Relaxed point defects in TaNbO4 (C2/m)

Each is one defect in a periodic cell, named by the atoms that it adds and removes. Nearby atoms may have rearranged, and its site needn't be the most stable one. Unless it was free, the lattice is the bulk crystal's, which may come from another functional.

Ta in place of one O atom (Nb12O47Ta13, charge +7), loosely relaxed in r2SCAN:
72
Lattice="4.0501 -5.8085 6.3352 4.0501 5.8085 6.3352 -9.1397 -5.8085 6.4357" pbc="T T T"
O -0.101 0.001 2.105
O 0.017 -1.913 4.179
Nb -0.506 -0.001 4.264
Ta 2.074 -1.779 4.598
Ta 2.073 1.779 4.599
Ta -4.334 -3.887 4.704
O -0.628 -3.859 6.289
O -0.733 -0.002 6.331
O 2.119 -5.808 6.371
O 2.067 -1.802 6.382
O 2.068 1.803 6.383
O -4.331 -3.881 6.479
Ta -0.678 -3.861 8.07
Ta -0.714 -0.001 8.11
Ta -7.377 -5.81 8.151
Nb 1.94 -5.808 8.437
O 3.991 -1.951 8.412
Nb 1.973 -1.924 8.437
Nb 1.974 1.924 8.437
O 3.991 1.943 8.41
O -0.378 -5.809 8.543
O -2.525 -3.861 8.498
O 1.421 -3.863 8.473
Nb -4.566 -3.818 8.542
O -5.225 -1.887 8.469
O 1.401 0 8.507
O 1.421 3.864 8.472
O -7.006 -7.723 8.648
O -5.284 -5.806 8.56
O -7.006 -3.895 8.645
O -0.367 -1.926 8.554
O -2.593 -0.003 8.567
O -0.365 1.926 8.554
O 5.873 -1.934 10.446
O 5.872 1.933 10.446
O -0.674 -7.759 10.53
O -0.676 -3.858 10.531
O 4.068 -3.897 10.517
O -0.558 0.001 10.539
O 4.098 -0.001 10.516
Nb -2.982 -7.847 10.589
Ta -4.756 -5.809 10.565
O 1.444 -5.806 10.553
Nb -2.981 -3.772 10.589
O 1.568 -1.953 10.57
Nb 3.599 -1.94 10.564
Nb 3.6 1.939 10.563
O 1.569 1.96 10.57
O -5.105 -7.895 10.674
O -5.107 -3.724 10.67
O -2.359 -1.817 10.737
Nb -3.062 0 10.663
O -2.584 -5.811 10.871
Ta 6.219 0 10.921
Ta -0.394 -5.808 11.014
Ta -0.286 -1.919 11.039
O 3.421 -1.956 12.625
O -3.222 -7.807 12.695
O -3.223 -3.818 12.694
O -3.273 -0.005 12.7
O -0.329 -5.805 12.792
O -0.286 -1.914 12.815
Ta 3.372 -1.95 14.406
Ta -3.269 -7.766 14.479
Ta -3.269 -3.854 14.478
Nb -0.591 -5.807 14.826
O -1.177 -3.92 14.799
O 1.524 -1.956 14.834
O -2.971 -5.809 14.906
Nb -0.519 -1.987 14.878
O -1.043 -5.803 16.943
O 1.692 -3.991 17.076

Ta in place of one O atom (Nb12O47Ta13, charge -1), loosely relaxed in r2SCAN:
72
Lattice="4.0501 -5.8085 6.3352 4.0501 5.8085 6.3352 -9.1397 -5.8085 6.4357" pbc="T T T"
O 0.08 -0.003 2.141
Nb -0.494 -0.001 4.161
O 1.83 -0.001 4.223
O 0.097 -1.961 4.276
Ta 2.098 -1.988 4.641
Ta 2.101 1.988 4.64
Ta -4.447 -3.878 4.669
O -0.703 -3.878 6.278
O -0.723 -0.002 6.288
O 2.223 -5.809 6.406
O 2.171 -1.96 6.426
O 2.173 1.962 6.426
O -4.442 -3.967 6.454
Ta -0.68 -3.89 8.061
Ta -0.678 0 8.069
Ta -7.107 -5.809 8.204
O 1.345 -3.884 8.438
O 4.043 -1.895 8.423
O 1.324 0.002 8.434
O 4.043 1.888 8.424
O 1.345 3.886 8.437
Nb -4.659 -7.71 8.531
O -0.379 -5.808 8.536
Nb 2.053 -5.807 8.494
Nb -4.658 -3.905 8.53
O -2.543 -3.916 8.459
O -5.251 -1.905 8.49
Nb 1.977 -1.939 8.52
O -2.531 0 8.536
Nb 1.978 1.941 8.52
O -7.035 -7.811 8.616
O -7.033 -3.809 8.606
O -0.405 -1.943 8.559
O -0.405 1.944 8.56
Ta -5.148 -5.804 10.388
Nb -3.017 -7.698 10.546
O -0.648 -7.746 10.539
Nb -3.015 -3.918 10.546
O -0.648 -3.87 10.542
Nb 3.526 -1.914 10.5
O 5.894 -1.901 10.467
O -0.674 0 10.497
Nb 3.525 1.912 10.5
O 5.893 1.899 10.47
O 1.515 -5.806 10.573
O 4.15 -3.849 10.611
O 1.463 -1.922 10.605
Nb -3.025 0.001 10.608
O 4.177 -0.001 10.617
O 1.463 1.929 10.605
O -2.421 -9.662 10.671
O -5.089 -7.94 10.686
O -2.264 -5.809 10.671
O -5.087 -3.668 10.683
O -2.419 -1.954 10.665
Ta -0.397 -1.928 11.006
Ta 6.231 0 10.957
Ta -0.311 -5.808 11.055
O 3.348 -1.936 12.613
O -3.208 -7.681 12.661
O -3.207 -3.94 12.661
O -2.995 -0.007 12.74
O -0.286 -5.808 12.841
O -0.393 -1.839 12.792
Ta 3.371 -1.919 14.396
Ta -3.22 -7.729 14.452
Ta -3.22 -3.891 14.453
O -1.201 -3.901 14.824
O 1.507 -1.899 14.795
O -2.92 -5.808 14.988
Nb -0.532 -5.808 14.95
O -1.031 -5.802 17.041

Ta in place of one O atom (Nb12O47Ta13, charge -3), loosely relaxed in r2SCAN:
72
Lattice="4.0501 -5.8085 6.3352 4.0501 5.8085 6.3352 -9.1397 -5.8085 6.4357" pbc="T T T"
O 0.103 -0.004 2.119
Nb -0.452 -0.002 4.12
O 1.821 -0.002 4.222
O -2.612 -3.882 4.28
O 0.099 -1.972 4.284
Ta 2.12 -1.988 4.64
Ta 2.118 1.985 4.644
Ta -4.487 -3.873 4.684
O -0.727 -3.885 6.29
O -0.685 -0.001 6.277
O 2.231 -5.809 6.392
O 2.145 -1.972 6.436
O 2.145 1.973 6.439
O -4.51 -3.952 6.46
Ta -0.707 -3.897 8.079
Ta -0.668 -0.001 8.064
Ta -6.98 -5.81 8.184
O 1.35 -3.891 8.423
O -5.234 -1.894 8.442
O 4.049 -1.893 8.424
O 1.33 0 8.436
O 4.046 1.886 8.427
O 1.349 3.893 8.424
O -2.567 -7.618 8.459
O -0.345 -5.809 8.529
Nb 2.092 -5.807 8.485
O -2.565 -4.002 8.459
O -0.409 -1.949 8.537
Nb 1.979 -1.948 8.534
O -2.526 0 8.511
O -0.411 1.949 8.537
Nb 1.978 1.95 8.535
O -7.037 -7.814 8.634
Nb -4.743 -7.588 8.575
Nb -4.74 -4.027 8.575
O -7.033 -3.807 8.617
O -0.619 -7.739 10.507
Ta -5.165 -5.804 10.538
O -0.614 -3.88 10.515
Nb 3.51 -1.916 10.501
O 5.89 -1.899 10.462
O -0.689 0.004 10.456
Nb 3.508 1.913 10.504
O 5.891 1.896 10.462
O -2.445 -9.635 10.635
Nb -3.026 -7.634 10.551
O 1.562 -5.805 10.563
Nb -3.026 -3.977 10.553
O 4.151 -3.841 10.616
O -2.441 -1.98 10.619
O 1.44 -1.917 10.613
Nb -3.018 0.002 10.595
O 4.166 0 10.627
O -5.074 -7.985 10.745
O -2.176 -5.805 10.67
O -5.078 -3.625 10.737
Ta 6.235 -0.001 10.941
Ta -0.252 -5.81 11.046
Ta -0.436 -1.934 11.017
O 3.326 -1.932 12.624
O -3.195 -7.661 12.673
O -3.204 -3.952 12.674
O -3.043 -0.009 12.696
O -0.231 -5.81 12.832
O -0.464 -1.847 12.793
Ta 3.343 -1.914 14.413
Ta -3.187 -7.734 14.463
Ta -3.191 -3.886 14.465
O -1.184 -3.911 14.765
Nb -0.522 -5.806 14.934
O -2.929 -5.808 15.018
O -1.035 -5.803 17.026

Ta in place of one O atom (Nb12O47Ta13, charge -2, atomic moments summing to 0.8 μB), loosely relaxed in r2SCAN:
72
Lattice="4.0501 -5.8085 6.3352 4.0501 5.8085 6.3352 -9.1397 -5.8085 6.4357" pbc="T T T"
O 0.1 -0.004 2.135
Nb -0.473 -0.002 4.143
O 1.829 -0.001 4.243
O 0.098 -1.969 4.282
Ta 2.107 -1.991 4.643
Ta 2.108 1.99 4.644
Ta -4.47 -3.875 4.673
O -0.722 -3.881 6.286
O -0.702 -0.002 6.28
O 2.234 -5.809 6.4
O 2.162 -1.971 6.432
O 2.163 1.974 6.433
O -4.484 -3.954 6.451
Ta -0.698 -3.894 8.072
Ta -0.671 -0.001 8.065
Ta -7.055 -5.809 8.184
O 1.347 -3.889 8.428
O 4.049 -1.895 8.429
O 1.33 0.001 8.429
O 4.048 1.888 8.43
O 1.346 3.891 8.429
O -2.559 -7.662 8.465
Nb -4.712 -7.615 8.549
O -0.358 -5.808 8.532
Nb 2.075 -5.807 8.491
Nb -4.71 -3.999 8.549
O -2.558 -3.959 8.466
O -5.235 -1.906 8.463
O -0.407 -1.946 8.543
Nb 1.98 -1.945 8.527
O -2.529 -0.001 8.515
O -0.409 1.947 8.543
Nb 1.979 1.947 8.528
O -7.038 -7.81 8.624
O -7.036 -3.811 8.61
O -0.631 -7.741 10.522
Ta -5.161 -5.805 10.49
O -0.629 -3.875 10.526
Nb 3.516 -1.914 10.503
O 5.894 -1.9 10.464
O -0.682 0.001 10.465
Nb 3.515 1.911 10.505
O 5.894 1.898 10.466
O -2.435 -9.645 10.643
Nb -3.02 -7.663 10.555
O 1.541 -5.805 10.568
Nb -3.02 -3.952 10.555
O 4.151 -3.843 10.616
O -2.434 -1.971 10.636
O 1.449 -1.918 10.606
Nb -3.02 0 10.591
O 4.174 -0.001 10.624
O 1.448 1.926 10.606
O -5.078 -7.959 10.719
O -2.214 -5.807 10.67
O -5.079 -3.651 10.716
Ta 6.235 -0.001 10.949
Ta -0.28 -5.808 11.049
Ta -0.419 -1.932 11.008
O 3.33 -1.933 12.62
O -3.2 -7.67 12.671
O -3.203 -3.948 12.672
O -3.012 -0.006 12.712
O -0.26 -5.808 12.835
O -0.437 -1.848 12.786
Ta 3.351 -1.916 14.407
Ta -3.199 -7.731 14.462
Ta -3.2 -3.888 14.463
O -1.185 -3.898 14.794
Nb -0.527 -5.807 14.939
O -2.922 -5.808 15.008
O -1.031 -5.803 17.03

Nb in place of one O atom (Nb13O47Ta12, charge +1), loosely relaxed in r2SCAN:
72
Lattice="4.0501 -5.8085 6.3352 4.0501 5.8085 6.3352 -9.1397 -5.8085 6.4357" pbc="T T T"
O -0.077 -0.003 2.059
O 0.095 -1.939 4.216
Nb -0.484 -0.001 4.179
O -2.576 -3.846 4.264
Ta 2.059 -1.761 4.62
Ta 2.06 1.761 4.62
Ta -4.412 -3.892 4.704
O -0.703 -3.88 6.269
O -0.749 -0.002 6.284
O 2.097 -5.809 6.412
O 2.071 -1.79 6.405
O 2.074 1.791 6.407
O -4.395 -3.901 6.49
Ta -0.681 -3.87 8.045
Ta -0.719 -0.001 8.064
Ta -7.366 -5.81 8.153
O 1.308 -3.871 8.437
O -5.25 -1.943 8.446
O 4.011 -1.946 8.374
O 4.01 1.938 8.375
O 1.307 3.871 8.437
O -2.55 -7.729 8.51
O -5.273 -5.808 8.528
Nb 1.95 -5.809 8.526
O -2.549 -3.896 8.509
Nb 1.955 -1.921 8.506
O -2.557 -0.004 8.529
O 1.278 -0.001 8.488
Nb 1.954 1.921 8.508
Nb -4.601 -7.791 8.582
O -0.437 -5.81 8.574
O -6.972 -3.9 8.649
Nb -4.6 -3.826 8.582
O -0.419 -1.948 8.552
O -0.42 1.947 8.553
O -6.973 -7.719 8.65
O 5.876 -1.938 10.418
O 5.875 1.936 10.417
Nb 3.536 -1.938 10.474
Nb 3.536 1.936 10.475
Nb -3.002 -7.818 10.591
O -0.724 -7.748 10.561
Nb -4.782 -5.808 10.626
O 1.427 -5.808 10.601
O -0.723 -3.869 10.56
O 4.146 -3.871 10.551
Nb -3 -3.801 10.591
O 1.475 -1.957 10.599
Nb -3.128 -0.002 10.603
O -0.653 0 10.55
O 4.153 -0.001 10.559
O -2.39 -9.738 10.702
O -5.113 -7.953 10.691
O -5.111 -3.663 10.691
O -2.39 -1.881 10.702
O -2.555 -5.81 10.896
Ta -0.39 -5.809 11.05
Ta -0.361 -1.916 11.039
Ta 6.156 0 10.96
O 3.347 -1.936 12.603
O -3.225 -7.803 12.707
O -3.225 -3.822 12.708
O -3.297 0.002 12.696
O -0.321 -5.806 12.824
O -0.344 -1.903 12.826
Ta 3.369 -1.942 14.38
Ta -3.259 -7.759 14.507
Ta -3.26 -3.861 14.508
O -1.199 -3.864 14.781
O -2.942 -5.81 14.917
Nb -0.569 -5.808 14.925
O -1.112 -5.805 16.991

Nb in place of one O atom (Nb13O47Ta12, charge +3), loosely relaxed in r2SCAN:
72
Lattice="4.0501 -5.8085 6.3352 4.0501 5.8085 6.3352 -9.1397 -5.8085 6.4357" pbc="T T T"
O -2.627 -1.927 2.165
O 0.021 -0.001 2.162
O 0.055 -1.943 4.217
Nb -0.507 -0.002 4.22
O 1.85 -0.002 4.16
Ta 2.116 -2.004 4.635
Ta 2.12 2.003 4.635
Ta -4.42 -3.886 4.67
O -0.667 -3.856 6.293
O -0.75 -0.006 6.295
O 2.227 -5.81 6.409
O 2.134 -1.973 6.413
O 2.141 1.98 6.414
O -4.436 -3.963 6.454
Ta -0.673 -3.879 8.076
Ta -0.717 -0.001 8.076
Ta -7.175 -5.808 8.187
O 4.038 -1.87 8.439
O 1.299 0.002 8.376
O 4.035 1.857 8.44
Nb -4.637 -7.707 8.521
O -2.532 -7.689 8.48
O -0.336 -5.809 8.544
Nb 2.034 -5.809 8.461
Nb -4.628 -3.903 8.522
O -2.53 -3.933 8.481
O 1.415 -3.882 8.49
O -5.217 -1.903 8.521
Nb 1.978 -1.918 8.51
O -2.585 0.001 8.535
Nb 1.976 1.92 8.504
O -7.032 -7.802 8.61
O -7.026 -3.819 8.608
O -0.408 -1.942 8.562
O -0.407 1.943 8.561
Nb -5.093 -5.808 10.387
O -0.63 -7.749 10.543
O -0.635 -3.864 10.543
Nb 3.538 -1.902 10.526
O 5.876 -1.899 10.475
O -0.687 0.002 10.49
Nb 3.539 1.896 10.529
O 5.872 1.897 10.475
Nb -3.007 -7.743 10.571
O 1.534 -5.801 10.563
Nb -3.002 -3.871 10.572
O 4.118 -3.872 10.563
O -2.43 -1.911 10.627
O 1.483 -1.889 10.599
Nb -3.035 0.002 10.627
O 1.486 1.892 10.596
O -5.105 -7.972 10.663
O -2.316 -5.809 10.718
O -5.101 -3.645 10.659
O 4.206 -0.002 10.692
Ta -0.335 -5.806 11.033
Ta -0.371 -1.916 11.006
Ta 6.253 -0.001 10.96
O 3.383 -1.958 12.63
O -3.213 -7.7 12.665
O -3.212 -3.925 12.665
O -3.033 -0.002 12.729
O -0.306 -5.805 12.815
O -0.393 -1.832 12.79
Ta 3.373 -1.931 14.412
Ta -3.232 -7.732 14.453
Ta -3.233 -3.889 14.454
Nb -0.572 -5.806 14.88
O -1.17 -3.902 14.855
O -2.911 -5.809 14.986
O -1.017 -5.803 17.023
O 1.621 -3.893 16.965

Nb in place of one O atom (Nb13O47Ta12, charge +5), loosely relaxed in r2SCAN:
72
Lattice="4.0501 -5.8085 6.3352 4.0501 5.8085 6.3352 -9.1397 -5.8085 6.4357" pbc="T T T"
O -2.658 -1.939 2.197
O -0.054 0.002 2.177
O 0.033 -1.942 4.238
O 1.799 -0.002 4.21
Nb -0.512 -0.001 4.263
Ta -4.45 -3.881 4.632
Ta 2.134 -1.932 4.662
Ta 2.136 1.932 4.661
O -0.685 -3.872 6.325
O -0.761 -0.006 6.307
O 2.214 -5.811 6.424
O -4.379 -4.155 6.447
O 2.119 -1.959 6.441
O 2.122 1.965 6.441
Nb -3.272 -5.809 7.46
Ta -7.317 -5.809 8.142
Ta -0.654 -3.86 8.103
Ta -0.751 -0.001 8.084
O 1.27 0.002 8.399
O -2.565 -7.618 8.504
Nb 1.985 -5.809 8.472
O -2.563 -4.001 8.506
O 1.384 -3.87 8.522
O -5.225 -1.921 8.505
Nb 1.984 -1.903 8.516
O 4.043 -1.899 8.491
O -2.617 -0.001 8.522
Nb 1.979 1.905 8.51
O 4.037 1.886 8.493
O -7.035 -7.731 8.629
Nb -4.798 -7.543 8.589
O -0.393 -5.808 8.568
Nb -4.793 -4.072 8.589
O -7.027 -3.888 8.63
O -0.448 -1.935 8.605
O -0.445 1.936 8.601
O 5.933 -1.942 10.507
O -0.753 0.001 10.462
O 5.927 1.942 10.507
O -2.503 -9.636 10.58
Nb -3.105 -7.687 10.628
O -0.663 -7.749 10.588
O 1.512 -5.799 10.576
Nb -3.102 -3.931 10.63
O -0.674 -3.867 10.59
O 4.098 -3.871 10.584
O -2.51 -1.98 10.58
O 1.458 -1.872 10.618
Nb 3.541 -1.911 10.553
Nb -3.042 0 10.626
O 1.461 1.871 10.614
Nb 3.544 1.907 10.557
O -5.144 -7.657 10.718
O -5.14 -3.957 10.717
O 4.223 -0.001 10.705
O -2.363 -5.811 10.752
Ta -0.402 -1.925 10.967
Ta 6.245 -0.001 10.978
Ta -0.341 -5.808 11.053
O -3.244 -7.753 12.699
O -3.244 -3.872 12.701
O 3.363 -1.939 12.661
O -3.149 -0.002 12.693
O -0.326 -5.809 12.823
O -0.336 -1.648 12.783
Ta 3.395 -1.949 14.439
Ta -3.215 -7.746 14.485
Ta -3.217 -3.874 14.487
O -1.177 -3.885 14.84
Nb -0.606 -5.808 14.863
O -2.93 -5.809 14.975
O -1.019 -5.8 16.997

Nb in place of one O atom (Nb13O47Ta12, charge -1), loosely relaxed in r2SCAN:
72
Lattice="4.0501 -5.8085 6.3352 4.0501 5.8085 6.3352 -9.1397 -5.8085 6.4357" pbc="T T T"
O -0.046 -0.003 2.034
O 0.115 -1.927 4.206
Nb -0.467 0.001 4.174
O -2.554 -3.844 4.253
Ta 2.076 -1.648 4.618
Ta 2.075 1.656 4.622
Ta -4.395 -3.874 4.702
O -0.693 -3.863 6.26
O -0.787 0 6.287
O 2.088 -5.809 6.397
O 2.06 -1.856 6.421
O 2.063 1.865 6.424
O -4.344 -3.805 6.481
Ta -0.662 -3.874 8.038
Ta -0.704 -0.001 8.064
Ta -7.299 -5.809 8.25
O -5.138 -5.806 8.359
O 1.324 -3.877 8.432
O 4.03 -1.954 8.352
O -5.234 -1.912 8.447
O 4.032 1.946 8.354
O 1.322 3.878 8.434
O -0.416 -5.81 8.514
Nb 1.989 -5.808 8.503
O -2.52 -3.859 8.503
O -0.394 -1.946 8.546
Nb 1.968 -1.926 8.485
O 1.283 0.003 8.49
O -0.397 1.945 8.55
Nb 1.97 1.93 8.49
O -6.937 -7.746 8.642
O -6.939 -3.875 8.637
Nb -4.578 -3.809 8.583
O -2.523 -0.005 8.587
O 5.877 -1.918 10.396
O 5.876 1.918 10.398
O -0.682 -7.739 10.543
Nb -4.901 -5.805 10.526
O -0.68 -3.878 10.539
O 4.166 -3.88 10.54
Nb 3.564 -1.946 10.457
Nb 3.564 1.946 10.457
Nb -2.997 -7.782 10.581
O 1.439 -5.806 10.557
Nb -2.998 -3.837 10.578
O 1.497 -1.957 10.586
O -0.626 0 10.61
O 4.137 0 10.557
O -2.366 -9.721 10.735
O -5.118 -7.95 10.69
O -5.118 -3.66 10.69
O -2.364 -1.9 10.735
Nb -3.084 -0.002 10.674
O -2.418 -5.808 10.815
Ta 6.166 0.002 10.939
Ta -0.344 -1.936 11.038
Ta -0.365 -5.809 11.079
O 3.355 -1.952 12.595
O -3.196 -7.752 12.701
O -3.195 -3.872 12.701
O -0.29 -2.003 12.816
O -3.208 -0.009 12.75
O -0.265 -5.807 12.854
Ta 3.385 -1.938 14.374
Ta -3.236 -7.752 14.507
Ta -3.234 -3.868 14.506
O -1.182 -3.899 14.783
O 1.528 -1.954 14.841
O -2.928 -5.809 14.942
Nb -0.533 -1.998 14.916
Nb -0.537 -5.81 14.974
O -1.085 -5.804 17.04

Nb in place of one O atom (Nb13O47Ta12, charge -3), loosely relaxed in r2SCAN:
72
Lattice="4.0501 -5.8085 6.3352 4.0501 5.8085 6.3352 -9.1397 -5.8085 6.4357" pbc="T T T"
O 0.1 -0.004 2.118
Nb -0.458 -0.002 4.118
O 1.809 -0.004 4.215
O -2.606 -3.878 4.279
O 0.106 -1.969 4.286
Ta 2.13 -1.986 4.642
Ta 2.129 1.983 4.644
Ta -4.479 -3.874 4.686
O -0.723 -3.889 6.292
O -0.683 -0.001 6.277
O 2.23 -5.809 6.393
O 2.145 -1.983 6.437
O 2.146 1.982 6.439
O -4.507 -3.95 6.462
Ta -0.705 -3.895 8.08
Ta -0.665 -0.001 8.064
Ta -6.982 -5.81 8.183
O 1.347 -3.893 8.427
O -5.236 -1.894 8.431
O 4.049 -1.899 8.426
O 1.335 0 8.437
O 4.047 1.893 8.428
O 1.347 3.895 8.426
O -2.567 -7.622 8.456
O -0.356 -5.809 8.541
Nb 2.091 -5.807 8.491
O -2.565 -3.998 8.459
O -0.406 -1.949 8.538
Nb 1.981 -1.95 8.534
O -2.523 0.001 8.509
O -0.409 1.949 8.537
Nb 1.979 1.952 8.533
O -7.029 -7.808 8.643
Nb -4.737 -7.589 8.579
Nb -4.736 -4.028 8.58
O -7.026 -3.813 8.626
Nb -3.023 -7.656 10.547
O -0.625 -7.74 10.505
Nb -3.024 -3.955 10.55
O -0.621 -3.879 10.515
Nb 3.516 -1.92 10.502
O 5.891 -1.899 10.461
O -0.684 0.004 10.459
Nb 3.515 1.917 10.505
O 5.893 1.897 10.46
O -2.438 -9.646 10.632
Nb -5.155 -5.804 10.578
O 1.552 -5.806 10.567
O 4.158 -3.845 10.618
O -2.433 -1.969 10.615
O 1.445 -1.92 10.616
Nb -3.024 0.001 10.592
O 4.168 -0.001 10.623
O -5.072 -8.013 10.729
O -2.21 -5.804 10.703
O -5.074 -3.597 10.724
Ta 6.233 -0.001 10.941
Ta -0.267 -5.811 11.041
Ta -0.428 -1.934 11.019
O 3.331 -1.929 12.624
O -3.206 -7.674 12.67
O -3.213 -3.938 12.672
O -3.053 -0.01 12.698
O -0.232 -5.812 12.827
O -0.463 -1.848 12.796
Ta 3.345 -1.915 14.414
Ta -3.187 -7.737 14.461
Ta -3.19 -3.881 14.464
O -1.185 -3.91 14.752
Nb -0.521 -5.806 14.928
O -2.932 -5.807 15.008
O -1.038 -5.803 17.019

Nb in place of one O atom (Nb13O47Ta12, charge -2, atomic moments summing to 0.8 μB), loosely relaxed in r2SCAN:
72
Lattice="4.0501 -5.8085 6.3352 4.0501 5.8085 6.3352 -9.1397 -5.8085 6.4357" pbc="T T T"
O 0.092 -0.004 2.135
Nb -0.478 -0.001 4.144
O 1.814 -0.002 4.234
O -2.596 -3.879 4.274
O 0.105 -1.965 4.284
Ta 2.118 -1.987 4.644
Ta 2.119 1.986 4.646
Ta -4.462 -3.876 4.676
O -0.716 -3.884 6.286
O -0.701 -0.002 6.281
O 2.232 -5.809 6.399
O 2.165 -1.977 6.434
O 2.165 1.98 6.435
O -4.48 -3.951 6.454
Ta -0.697 -3.892 8.073
Ta -0.668 0 8.066
Ta -7.064 -5.809 8.186
O 1.344 -3.889 8.432
O 4.051 -1.902 8.431
O 1.335 0.001 8.432
O 4.05 1.895 8.432
O 1.344 3.892 8.433
O -2.558 -7.668 8.465
O -0.369 -5.808 8.543
Nb 2.069 -5.807 8.493
O -2.557 -3.953 8.465
O -5.237 -1.904 8.45
O -0.404 -1.946 8.545
Nb 1.983 -1.946 8.529
O -2.527 -0.001 8.513
O -0.405 1.946 8.544
Nb 1.982 1.948 8.529
O -7.031 -7.804 8.631
Nb -4.706 -7.619 8.555
Nb -4.704 -3.995 8.555
O -7.029 -3.816 8.619
O -0.638 -7.742 10.52
Nb -5.148 -5.806 10.523
O -0.636 -3.875 10.525
Nb 3.522 -1.917 10.504
O 5.895 -1.901 10.464
O -0.677 0.002 10.469
Nb 3.522 1.915 10.505
O 5.895 1.899 10.465
O -2.426 -9.657 10.64
Nb -3.018 -7.687 10.551
O 1.53 -5.805 10.571
Nb -3.018 -3.928 10.552
O 4.157 -3.847 10.618
O -2.425 -1.959 10.633
O 1.455 -1.921 10.609
Nb -3.024 0 10.589
O 4.175 -0.001 10.621
O -5.076 -7.993 10.703
O -2.253 -5.807 10.699
O -5.077 -3.619 10.701
Ta 6.234 0 10.948
Ta -0.297 -5.808 11.043
Ta -0.411 -1.931 11.011
O 3.335 -1.93 12.62
O -3.21 -7.686 12.668
O -3.213 -3.933 12.67
O -3.022 -0.006 12.714
O -0.262 -5.808 12.827
O -0.433 -1.85 12.789
Ta 3.353 -1.917 14.407
Ta -3.198 -7.735 14.46
Ta -3.199 -3.884 14.461
O -1.187 -3.9 14.78
Nb -0.525 -5.807 14.93
O -2.925 -5.808 14.996
O -1.034 -5.803 17.021

Nb in place of one O atom (Nb13O47Ta12, charge +6, atomic moments summing to 0.9 μB), loosely relaxed in r2SCAN:
72
Lattice="4.0501 -5.8085 6.3352 4.0501 5.8085 6.3352 -9.1397 -5.8085 6.4357" pbc="T T T"
O -0.097 0 2.106
O -2.493 -3.842 4.235
O 0.017 -1.913 4.183
Nb -0.498 -0.001 4.264
Ta 2.083 -1.794 4.593
Ta 2.084 1.795 4.593
Ta -4.354 -3.889 4.706
O -0.633 -3.857 6.297
O -0.719 -0.002 6.327
O 2.112 -5.808 6.374
O 2.083 -1.808 6.38
O 2.084 1.809 6.381
O -4.349 -3.89 6.481
Ta -7.367 -5.81 8.146
Ta -0.68 -3.863 8.078
Ta -0.709 -0.001 8.109
Nb 1.945 -5.808 8.439
O 3.997 -1.951 8.424
O -5.25 -1.92 8.446
Nb 1.977 -1.924 8.44
Nb 1.978 1.926 8.44
O 3.997 1.943 8.423
O -5.286 -5.807 8.528
O -0.37 -5.809 8.538
O -2.53 -3.876 8.497
O 1.426 -3.867 8.471
O -0.347 -1.935 8.548
O -2.555 -0.002 8.547
O 1.422 0 8.515
O -0.347 1.935 8.548
O 1.427 3.868 8.471
Nb -4.579 -3.829 8.554
O -7.018 -7.722 8.653
O -7.016 -3.896 8.65
O 5.864 -1.931 10.446
O 5.862 1.931 10.446
O -0.668 -7.754 10.532
O 1.454 -5.806 10.548
O -0.669 -3.863 10.531
O 4.07 -3.897 10.521
O -0.554 0 10.532
O 4.08 -0.002 10.522
Nb -2.988 -7.833 10.589
Nb -4.766 -5.807 10.61
Nb -2.987 -3.786 10.589
O 1.557 -1.961 10.57
Nb 3.592 -1.943 10.564
Nb -3.083 -0.001 10.639
Nb 3.592 1.942 10.564
O -5.102 -7.944 10.67
O -5.101 -3.67 10.669
O -2.349 -1.844 10.709
O -2.529 -5.81 10.871
Ta 6.21 0 10.922
Ta -0.386 -5.808 11.037
Ta -0.305 -1.918 11.041
O 3.417 -1.957 12.632
O -3.238 -7.804 12.691
O -3.237 -3.822 12.691
O -3.293 -0.002 12.696
O -0.298 -5.805 12.808
O -0.3 -1.91 12.817
Ta 3.369 -1.948 14.414
Ta -3.253 -7.762 14.475
Ta -3.253 -3.859 14.475
O -1.2 -3.886 14.779
O 1.519 -1.94 14.833
O -2.975 -5.809 14.913
Nb -0.565 -5.808 14.868
Nb -0.53 -1.977 14.889
O -1.068 -5.804 16.961
O 1.701 -3.965 17.045

O in place of one Ta atom (Nb12O49Ta11, charge +1), loosely relaxed in r2SCAN:
72
Lattice="4.0501 -5.8085 6.3352 4.0501 5.8085 6.3352 -9.1397 -5.8085 6.4357" pbc="T T T"
O -2.661 -1.9 2.173
O -0.123 -0.024 2.227
Nb -0.442 0.022 4.235
O -2.544 -3.904 4.307
O 0.073 -1.93 4.296
O 1.843 0.015 4.419
Ta 2.177 -1.913 4.613
Ta 2.188 1.926 4.62
Ta -4.396 -3.885 4.742
O -0.666 -3.882 6.348
O 2.261 -5.616 6.431
O 2.178 -1.996 6.424
O -0.641 0.011 6.364
O 2.173 2.024 6.427
O -4.409 -3.842 6.525
Ta -0.678 -3.855 8.128
Ta -0.675 0.015 8.139
O 1.337 0.023 8.441
Nb 2.042 -5.779 8.48
Nb 2.036 -1.899 8.526
O 4.087 -1.871 8.466
Nb 2.035 1.942 8.54
O 4.077 1.898 8.482
Nb -4.654 -7.692 8.612
O -0.473 -5.804 8.611
Nb -4.633 -3.902 8.632
O 1.384 -3.864 8.555
O -2.523 -3.795 8.568
O -0.377 -1.916 8.614
O -5.121 -1.799 8.561
O -2.548 0.141 8.567
O -0.357 1.944 8.618
O -4.649 -5.797 8.656
O -6.825 -7.845 8.794
O -6.818 -3.721 8.78
O 5.985 -1.889 10.528
O 5.937 1.942 10.537
O -0.653 -7.756 10.558
O -2.447 -5.818 10.63
O 1.541 -5.835 10.639
O -0.624 -3.881 10.604
O 4.142 -3.841 10.607
O -2.365 -1.954 10.65
O 1.524 -1.867 10.629
Nb 3.614 -1.846 10.566
O -0.71 0.003 10.598
Nb 3.615 1.88 10.572
Nb -3.024 -7.774 10.686
O -5.05 -7.702 10.74
O -5.058 -3.975 10.725
Nb -3.035 -3.874 10.688
O 4.392 0.011 10.703
O -2.428 -9.708 10.789
Nb -3.146 -0.073 10.825
Ta -0.323 -5.821 10.983
Ta 6.53 0.012 11.003
Ta -0.326 -1.918 11.059
O -4.901 -1.247 11.639
O -3.904 -0.559 12.528
O -3.253 -3.836 12.727
O 3.372 -1.911 12.674
O -3.138 -7.725 12.763
O -0.308 -5.887 12.773
O -0.36 -1.837 12.835
O -1.092 -3.872 14.512
Ta -3.182 -3.803 14.531
Ta 3.365 -1.941 14.457
Ta -3.177 -7.751 14.57
Nb -0.511 -5.749 14.837
O 1.515 -2.044 14.907
O -2.797 -5.765 15.054
O -0.874 -4.968 16.759
